Cs3InF4 (R3m)

This crystal was built from Cs3TlF4 (R3m; itself a constructed crystal) by replacing Tl by In.

Structure relaxed by HSE06 in the program VASP. Also run on that structure: SCAN (GPAW). Relaxed separately: r2SCAN (VASP) and the machine-learned potential SevenNet-l3i5.

Computing times, on virtual CPUs of a shared Intel Xeon server
Method | k-points | One run
HSE06 (VASP) | 3×3×3 | not given
r2SCAN (VASP) | 4×4×4 | not given
SCAN (GPAW) | 4×4×4 | 5.4 min on 2 CPUs
PBE0 (VASP) | 3×3×3 | not given
HSE06+BSE (VASP) | 4×4×4 | not given
SevenNet-l3i5 | n/a | under 1 s on 1 CPU
One run is the wall time to compute the 8-atom cell from scratch, at fixed geometry with those k-points, plus any analysis of its bands, orbitals and charges, which differs between methods. Semilocal runs correct the energies, forces and stresses of HSE06 (VASP) for a coarse k-mesh, and a single run's time leaves them out. The time of a method with +BSE in its name includes its semilocal bands and screening, but not the run whose gap it borrows.

The HSE06 k-mesh is coarse, which can put its gap about 0.05 eV off.

The crystal is trigonal, R3m (No. 160, hexagonal axes), with a = 8.547 Å, c = 10.379 Å. Its sites are F 3a (0, 0, 0.1700), 9b (0.5463, 0.0925, 0.1280); Cs 9b (0.1663, 0.3326, 0.0022); In 3a (0, 0, 0.6681). Cs has 6 F at 3.01 to 3.16 Å; In has 3 F at 2.21 Å.

Band gap (eV): HSE06 gives 4.08, r2SCAN gives 3.63, SCAN gives 3.57
Formation energy (eV/atom): HSE06 gives −2.503, r2SCAN gives −2.658, SevenNet-l3i5 gives −2.488
Volume per atom (Å³): HSE06 gives 27.36, r2SCAN gives 26.51, SevenNet-l3i5 gives 28.66
Bulk modulus (GPa): SevenNet-l3i5 gives 13
Harmonic-mean electron mass (m_e): HSE06 gives 0.636, r2SCAN gives 0.679
Harmonic-mean hole mass (m_e): HSE06 gives 3.16, r2SCAN gives 3.77

In HSE06 the gap is indirect. Excitons were added by the Bethe-Salpeter equation (HSE06+BSE, in VASP), on PBEsol bands moved rigidly to the gap of HSE06. In tests, such excitons' binding energies lay up to 35% above those of published calculations. The ions are held still. In a polar crystal their screening weakens the real binding, at times severalfold if it is well under 1 eV. The equation's k-mesh and limited bands can put its refractive index 5% off, or 10% near the absorption edge. HSE06's gap is often 1 to 3 eV too narrow in a wide-gap crystal, and about 1 eV in a thin film, which puts the excitons too low by as much, and an index up to 15% too high. In HSE06+BSE, the lowest direct exciton's binding energy is 1.21 eV, the lowest bright exciton's energy is 3.31 eV and the mean refractive index at 589 nm is 1.92. The binding energy counts from the smallest direct gap, and that exciton is bright.

At 0 K, SevenNet-l3i5 finds no imaginary vibration in a supercell of 64 atoms.